Relaxed point defects in CoGaGe2 (Cmcm)

Each is one defect in a periodic cell, named by the atoms that it adds and removes. Nearby atoms may have rearranged, and its site needn't be the most stable one. Unless it was free, the lattice is the bulk crystal's, which may come from another functional.

Bi in place of one Ge atom (BiCo16Ga16Ge31), relaxed in r2SCAN:
64
Lattice="7.3707 0 -7.6012 -7.3707 -8.4904 0 -14.7414 -16.9809 -15.2024" pbc="T T T"
Co -14.739 -23.726 -20.977
Ga -12.813 -21.824 -20.969
Ge -16.63 -24.341 -19.405
Ge -11.057 -20.025 -19.352
Bi -14.737 -22.295 -18.678
Ge -9.213 -18.241 -18.65
Co -11.039 -18.806 -17.091
Ga -11.042 -16.373 -17.085
Ga -7.368 -16.392 -17.096
Co -16.668 -23.07 -17.028
Ga -12.805 -20.588 -17.031
Co -5.436 -14.581 -17.028
Ge -9.2 -18.2 -15.553
Ge -18.45 -22.432 -15.531
Ge -12.897 -18.192 -15.541
Ge -7.367 -13.993 -15.5
Ge -14.736 -20.028 -14.873
Ge -12.888 -15.774 -14.869
Ge -3.686 -11.502 -14.851
Ge -9.227 -15.768 -14.84
Co -16.576 -19.42 -13.305
Ga -14.737 -17.637 -13.314
Ga -11.04 -17.598 -13.299
Co -11.042 -15.164 -13.306
Co -7.368 -15.157 -13.278
Ga -9.208 -13.354 -13.298
Ga -5.526 -13.353 -13.297
Co -5.527 -10.929 -13.304
Ge -12.846 -15.851 -11.801
Ge -7.366 -11.53 -11.761
Ge -3.675 -11.534 -11.75
Ge -9.204 -15.752 -11.744
Ge -11.053 -13.975 -11.05
Ge -7.367 -13.949 -11.039
Ge -5.521 -9.751 -11.048
Ge -1.892 -9.666 -11.015
Co -9.203 -14.552 -9.498
Ga -9.2 -12.131 -9.498
Ga -5.533 -12.131 -9.497
Co -7.366 -10.324 -9.505
Co -3.694 -10.316 -9.49
Ga -3.693 -7.883 -9.483
Ga 0.004 -7.86 -9.501
Co 1.84 -6.063 -9.499
Ge -5.533 -9.709 -7.951
Ge -11.026 -13.941 -7.93
Ge -1.836 -9.702 -7.939
Ge 0.004 -5.472 -7.94
Ge -1.847 -7.284 -7.268
Ge 3.695 -3.012 -7.251
Ge -7.365 -11.53 -7.242
Ge -5.508 -7.277 -7.239
Ga -7.367 -9.049 -5.782
Ga -1.922 -4.845 -5.767
Co -9.244 -10.882 -5.724
Ga -3.693 -9.106 -5.698
Co -3.694 -6.673 -5.705
Co 1.884 -2.389 -5.724
Ge 0.005 -2.718 -4.218
Ge -5.532 -7.263 -4.143
Ge -3.682 -5.484 -3.448
Ge 1.901 -1.177 -3.415
Co 0.004 -1.789 -1.884
Ga -1.928 -3.607 -1.828

Ta in place of one Co atom (Co15Ga16Ge32Ta), relaxed in r2SCAN:
64
Lattice="7.3707 0 -7.6012 -7.3707 -8.4904 0 -14.7414 -16.9809 -15.2024" pbc="T T T"
Ta -14.741 -23.658 -20.903
Ga -12.884 -21.708 -20.903
Ge -11.08 -20.017 -19.354
Ge -16.628 -24.317 -19.188
Ge -14.741 -22.37 -18.565
Ge -9.244 -18.254 -18.641
Ga -12.911 -20.614 -17.116
Co -11.056 -18.866 -17.103
Ga -11.056 -16.403 -17.103
Ga -7.371 -16.339 -17.11
Co -16.594 -23.025 -17.043
Co -5.518 -14.535 -17.043
Ge -18.442 -22.435 -15.565
Ge -12.868 -18.254 -15.565
Ge -9.225 -18.166 -15.564
Ge -7.371 -13.982 -15.53
Ge -12.855 -15.827 -15.017
Ge -14.741 -20.037 -14.867
Ge -3.661 -11.527 -14.851
Ge -9.257 -15.747 -14.825
Co -16.596 -19.482 -13.302
Ga -14.741 -17.763 -13.302
Ga -11.123 -17.587 -13.302
Co -11.161 -15.156 -13.302
Co -7.371 -15.169 -13.302
Ga -9.258 -13.384 -13.302
Ga -5.483 -13.384 -13.302
Co -5.516 -10.992 -13.302
Ge -9.257 -15.747 -11.779
Ge -3.661 -11.527 -11.753
Ge -7.371 -11.547 -11.738
Ge -12.855 -15.827 -11.587
Ge -7.371 -13.982 -11.074
Ge -11.072 -13.945 -11.04
Ge -5.498 -9.763 -11.039
Ge -1.854 -9.676 -11.04
Co -9.223 -14.535 -9.561
Co 1.852 -6.044 -9.561
Ga -9.201 -12.123 -9.488
Ga -5.54 -12.123 -9.488
Co -3.685 -10.375 -9.501
Co -7.371 -10.266 -9.529
Ga -3.685 -7.913 -9.501
Ga 0 -7.849 -9.494
Ge -11.04 -13.945 -7.963
Ge -1.873 -9.763 -7.963
Ge -5.516 -9.676 -7.963
Ge 0 -5.389 -8.039
Ge -1.886 -7.336 -7.416
Ge -7.371 -11.445 -7.262
Ge -5.485 -7.257 -7.224
Ge 3.661 -3.036 -7.25
Co -9.24 -10.829 -5.701
Ga -7.371 -9.076 -5.701
Ga -3.618 -9.096 -5.701
Co -3.58 -6.666 -5.701
Ga -1.858 -4.727 -5.701
Co 1.869 -2.338 -5.701
Ge -5.485 -7.257 -4.178
Ge 0 -2.955 -4.14
Ge -3.67 -5.455 -3.438
Ge 1.854 -1.185 -3.439
Ga -1.83 -3.633 -1.913
Co 0 -1.776 -1.873

Ta in place of one Ga atom (Co16Ga15Ge32Ta, net moment 3.6 μB), relaxed in r2SCAN:
64
Lattice="7.3707 0 -7.6012 -7.3707 -8.4904 0 -14.7414 -16.9809 -15.2024" pbc="T T T"
Co -14.737 -23.663 -20.902
Ga -12.882 -21.877 -20.902
Ge -16.579 -24.266 -19.344
Ge -11.05 -20.016 -19.337
Ge -14.737 -22.471 -18.662
Ge -9.211 -18.206 -18.643
Co -16.582 -23.051 -17.086
Ga -12.908 -20.609 -17.127
Co -11.054 -18.789 -17.103
Ga -11.053 -16.371 -17.102
Ga -7.367 -16.372 -17.098
Co -5.522 -14.56 -17.087
Ge -18.422 -22.448 -15.55
Ge -12.895 -18.206 -15.559
Ge -7.367 -13.903 -15.556
Ge -1.774 -9.695 -15.499
Ge -12.895 -15.776 -14.859
Ge -3.683 -11.524 -14.865
Ge -14.738 -19.978 -14.848
Ge -9.168 -15.74 -14.798
Co -16.586 -19.382 -13.301
Ga -14.738 -17.591 -13.301
Ga -11.072 -17.601 -13.301
Co -11.065 -15.176 -13.301
Co -7.366 -14.984 -13.301
Ga -9.228 -13.301 -13.301
Ga -5.505 -13.301 -13.3
Co -5.518 -10.892 -13.301
Ge -9.167 -15.739 -11.803
Ge -7.367 -11.487 -11.754
Ge -12.895 -15.775 -11.743
Ge -3.683 -11.525 -11.737
Ge -11.051 -13.957 -11.051
Ge -1.774 -9.695 -11.103
Ge -7.367 -13.903 -11.045
Ge -5.524 -9.716 -11.042
Co -9.211 -14.56 -9.515
Ga -9.197 -12.119 -9.475
Ga -5.537 -12.118 -9.474
Co -7.368 -10.327 -9.505
Co -3.683 -10.298 -9.5
Ga -3.682 -7.881 -9.5
Ga 0.004 -7.881 -9.503
Co 1.848 -6.069 -9.514
Ge -11.052 -13.956 -7.95
Ge -1.84 -9.715 -7.958
Ge -5.591 -9.695 -7.896
Ge 0.004 -5.49 -7.938
Ge -1.838 -7.285 -7.257
Ge 3.691 -3.035 -7.264
Ge -7.367 -11.53 -7.219
Ge -5.565 -7.248 -7.196
Co -9.266 -10.973 -5.7
Ta -7.365 -9.126 -5.699
Ga -3.661 -9.11 -5.699
Co -3.668 -6.684 -5.699
Ga -1.851 -4.895 -5.7
Co 1.906 -2.485 -5.699
Ge -5.565 -7.248 -4.202
Ge 0.004 -3.04 -4.181
Ge 1.779 -1.205 -3.504
Ge -3.681 -5.466 -3.449
Ga -1.826 -3.628 -1.924
Co 0.003 -1.837 -1.894

Ta in place of one Ge atom (Co16Ga16Ge31Ta, net moment 2.2 μB), relaxed in r2SCAN:
64
Lattice="7.3707 0 -7.6012 -7.3707 -8.4904 0 -14.7414 -16.9809 -15.2024" pbc="T T T"
Co -14.741 -23.673 -20.892
Ga -13.013 -21.816 -20.715
Ge -11.074 -20.004 -19.399
Ge -16.577 -24.224 -19.313
Ge -9.23 -18.196 -18.663
Ta -14.741 -22.426 -18.429
Ga -12.881 -20.626 -17.188
Ga -7.371 -16.409 -17.16
Co -11.101 -18.829 -17.138
Ga -11.121 -16.392 -17.099
Co -16.724 -23.091 -17.039
Co -5.388 -14.601 -17.039
Ge -12.903 -18.198 -15.556
Ge -9.225 -18.203 -15.584
Ge -7.371 -13.98 -15.575
Ge -18.475 -22.437 -15.484
Ge -14.741 -20.02 -14.882
Ge -9.257 -15.773 -14.853
Ge -3.679 -11.52 -14.868
Ge -12.887 -15.742 -14.82
Co -16.592 -19.411 -13.316
Ga -14.741 -17.622 -13.308
Ga -11.052 -17.582 -13.315
Co -11.046 -15.17 -13.261
Co -7.371 -15.154 -13.348
Ga -9.223 -13.349 -13.328
Ga -5.519 -13.349 -13.328
Co -5.52 -10.92 -13.316
Ge -9.187 -15.764 -11.769
Ge -7.371 -11.509 -11.773
Ge -3.668 -11.514 -11.798
Ge -12.906 -15.734 -11.712
Ge -11.037 -13.956 -11.071
Ge -7.371 -13.94 -11.071
Ge -5.511 -9.706 -11.062
Ge -1.815 -9.706 -11.089
Co -9.194 -14.543 -9.51
Ga -9.221 -12.119 -9.503
Ga -5.52 -12.119 -9.503
Co -7.371 -10.315 -9.51
Co -3.641 -10.339 -9.537
Ga -3.62 -7.901 -9.498
Ga 0 -7.858 -9.493
Co 1.823 -6.052 -9.51
Ge -5.516 -9.713 -7.983
Ge -1.838 -9.707 -7.954
Ge -11.007 -13.946 -7.883
Ge 0 -5.472 -7.942
Ge -7.371 -11.529 -7.253
Ge -5.484 -7.283 -7.252
Ge 3.679 -3.029 -7.266
Ge -1.854 -7.252 -7.219
Co -9.215 -10.869 -5.75
Ga -7.371 -9.095 -5.759
Co 1.844 -2.378 -5.75
Ga -3.689 -9.091 -5.714
Co -3.696 -6.679 -5.66
Ga -1.729 -4.835 -5.513
Ge -5.554 -7.274 -4.168
Ge 0 -3.041 -4.187
Ge -3.705 -5.465 -3.47
Ge 1.815 -1.215 -3.487
Ga -1.86 -3.645 -1.986
Co 0 -1.776 -1.892

As in place of one Co atom (AsCo15Ga16Ge32), relaxed in r2SCAN:
64
Lattice="7.3707 0 -7.6012 -7.3707 -8.4904 0 -14.7414 -16.9809 -15.2024" pbc="T T T"
As -14.738 -24.01 -20.905
Ga -12.64 -21.716 -20.902
Ge -11.047 -19.97 -19.334
Ge -16.704 -24.246 -19.216
Ge -9.205 -18.209 -18.648
Ge -14.737 -22.344 -18.495
Ga -7.368 -16.357 -17.172
Co -16.586 -23.022 -17.07
Ga -12.887 -20.596 -17.113
Co -11.053 -18.855 -17.102
Ga -11.051 -16.399 -17.102
Co -5.518 -14.531 -17.069
Ge -18.39 -22.401 -15.589
Ge -12.9 -18.208 -15.556
Ge -9.203 -18.183 -15.557
Ge -7.367 -14.01 -15.541
Ge -12.769 -15.757 -14.988
Ge -14.736 -20.077 -14.907
Ge -3.687 -11.479 -14.869
Ge -9.232 -15.76 -14.848
Co -16.595 -19.451 -13.301
Ga -14.736 -17.956 -13.3
Ga -11.078 -17.563 -13.3
Co -7.367 -15.157 -13.301
Co -11.047 -15.127 -13.302
Ga -9.198 -13.364 -13.301
Ga -5.534 -13.364 -13.301
Co -5.508 -10.96 -13.301
Ge -9.233 -15.759 -11.753
Ge -7.365 -11.587 -11.694
Ge -3.687 -11.479 -11.732
Ge -12.771 -15.754 -11.615
Ge -7.366 -14.011 -11.061
Ge -11.019 -13.911 -11.012
Ge -5.53 -9.717 -11.046
Ge -1.832 -9.692 -11.043
Co -9.215 -14.531 -9.53
Ga -9.218 -12.106 -9.488
Ga -5.515 -12.105 -9.489
Co -3.683 -10.365 -9.5
Co -7.367 -10.298 -9.512
Ga -3.683 -7.908 -9.501
Co 1.853 -6.04 -9.532
Ga 0.003 -7.865 -9.428
Ge 0.006 -5.361 -8.105
Ge -11.084 -13.912 -7.987
Ge -5.533 -9.692 -7.956
Ge -1.834 -9.719 -7.954
Ge -1.964 -7.267 -7.386
Ge 3.694 -2.989 -7.267
Ge -7.367 -11.499 -7.189
Ge -5.502 -7.269 -7.247
Co -9.243 -10.842 -5.699
Ga -7.367 -9.071 -5.698
Ga -3.655 -9.073 -5.699
Co -3.687 -6.636 -5.7
Ga -2.096 -4.734 -5.7
Co 1.88 -2.351 -5.699
Ge -5.501 -7.269 -4.153
Ge 0.004 -3.01 -4.208
Ge -3.713 -5.421 -3.412
Ge 1.838 -1.202 -3.443
Ga -1.847 -3.615 -1.911
Co 0.003 -1.808 -1.887

As in place of one Ga atom (AsCo16Ga15Ge32), relaxed in r2SCAN:
64
Lattice="7.3707 0 -7.6012 -7.3707 -8.4904 0 -14.7414 -16.9809 -15.2024" pbc="T T T"
Co -14.741 -23.664 -20.903
Ga -12.91 -21.841 -20.903
Ge -11.079 -19.987 -19.354
Ge -16.583 -24.26 -19.348
Ge -9.22 -18.204 -18.652
Ge -14.741 -22.468 -18.645
Co -16.585 -23.044 -17.1
Ga -12.886 -20.612 -17.094
Co -11.056 -18.807 -17.103
Ga -11.056 -16.368 -17.103
Ga -7.371 -16.37 -17.094
Co -5.527 -14.554 -17.1
Ge -18.442 -22.435 -15.553
Ge -12.892 -18.204 -15.554
Ge -7.371 -13.962 -15.554
Ge -9.18 -18.177 -15.547
Ge -12.9 -15.77 -14.857
Ge -9.23 -15.74 -14.856
Ge -3.663 -11.496 -14.851
Ge -14.741 -20.017 -14.844
Co -16.596 -19.409 -13.302
Ga -14.741 -17.604 -13.302
Ga -11.056 -17.587 -13.302
Co -7.371 -15.173 -13.302
Co -11.084 -15.146 -13.302
Ga -9.232 -13.345 -13.302
Ga -5.51 -13.345 -13.302
Co -5.516 -10.919 -13.302
Ge -7.371 -11.526 -11.76
Ge -3.663 -11.496 -11.753
Ge -12.9 -15.77 -11.747
Ge -9.23 -15.74 -11.748
Ge -7.371 -13.962 -11.051
Ge -11.072 -13.945 -11.051
Ge -5.522 -9.714 -11.05
Ge -1.809 -9.687 -11.058
Co -9.214 -14.554 -9.504
Ga -9.226 -12.121 -9.51
Ga -5.515 -12.121 -9.51
Co -7.371 -10.32 -9.513
Co -3.685 -10.317 -9.501
Ga -3.685 -7.877 -9.501
Ga 0 -7.88 -9.511
Co 1.843 -6.064 -9.504
Ge -11.04 -13.945 -7.952
Ge -1.849 -9.714 -7.953
Ge 0 -5.488 -7.959
Ge -5.562 -9.687 -7.945
Ge -7.371 -11.559 -7.288
Ge -1.842 -7.28 -7.256
Ge -5.511 -7.25 -7.255
Ge 3.663 -3.006 -7.25
Co -9.175 -10.906 -5.701
As -7.371 -9.185 -5.701
Ga -3.685 -9.097 -5.701
Co -3.658 -6.655 -5.701
Ga -1.832 -4.861 -5.701
Co 1.804 -2.416 -5.701
Ge -5.511 -7.25 -4.147
Ge 0 -3.068 -4.114
Ge 1.809 -1.196 -3.456
Ge -3.67 -5.455 -3.45
Ga -1.855 -3.631 -1.892
Co 0 -1.829 -1.889

As in place of one Ge atom (AsCo16Ga16Ge31, net moment 1.2 μB), relaxed in r2SCAN:
64
Lattice="7.3707 0 -7.6012 -7.3707 -8.4904 0 -14.7414 -16.9809 -15.2024" pbc="T T T"
Co -14.737 -23.647 -20.875
Ga -12.867 -21.832 -20.911
Ge -16.607 -24.287 -19.358
Ge -11.051 -20.005 -19.351
As -14.737 -22.448 -18.695
Ge -9.209 -18.216 -18.647
Co -16.58 -23.042 -17.11
Ga -12.883 -20.599 -17.094
Co -11.056 -18.795 -17.095
Ga -11.053 -16.361 -17.097
Ga -7.367 -16.375 -17.096
Co -5.523 -14.552 -17.11
Ge -18.417 -22.444 -15.554
Ge -12.902 -18.193 -15.545
Ge -9.212 -18.197 -15.549
Ge -7.367 -13.955 -15.542
Ge -14.737 -20.007 -14.854
Ge -12.9 -15.757 -14.851
Ge -9.208 -15.762 -14.852
Ge -3.688 -11.515 -14.854
Co -16.577 -19.404 -13.302
Ga -14.738 -17.595 -13.295
Ga -11.048 -17.597 -13.304
Co -11.053 -15.161 -13.305
Co -7.368 -15.162 -13.295
Ga -9.209 -13.348 -13.304
Ga -5.523 -13.348 -13.304
Co -5.526 -10.914 -13.301
Ge -12.868 -15.798 -11.756
Ge -7.367 -11.524 -11.757
Ge -3.682 -11.514 -11.75
Ge -9.211 -15.753 -11.748
Ge -7.366 -13.951 -11.043
Ge -11.056 -13.948 -11.049
Ge -5.525 -9.727 -11.045
Ge -1.849 -9.694 -11.048
Co -9.208 -14.55 -9.495
Ga -9.208 -12.12 -9.498
Ga -5.525 -12.12 -9.496
Co -7.368 -10.316 -9.498
Co -3.679 -10.304 -9.494
Ga -3.682 -7.871 -9.495
Ga 0.005 -7.872 -9.498
Co 1.846 -6.06 -9.496
Ge -11.057 -13.952 -7.954
Ge -5.523 -9.706 -7.948
Ge -1.831 -9.703 -7.944
Ge 0.004 -5.458 -7.936
Ge -5.526 -7.27 -7.251
Ge 3.696 -3.025 -7.253
Ge -7.366 -11.514 -7.247
Ge -1.833 -7.267 -7.249
Co -9.214 -10.911 -5.702
Ga -7.367 -9.099 -5.704
Ga -3.685 -9.106 -5.703
Co -3.681 -6.67 -5.704
Ga -1.868 -4.852 -5.71
Co 1.853 -2.419 -5.702
Ge 0.004 -2.986 -4.157
Ge -5.523 -7.264 -4.148
Ge -3.679 -5.457 -3.447
Ge 1.857 -1.204 -3.449
Ga -1.851 -3.618 -1.891
Co 0.004 -1.817 -1.91
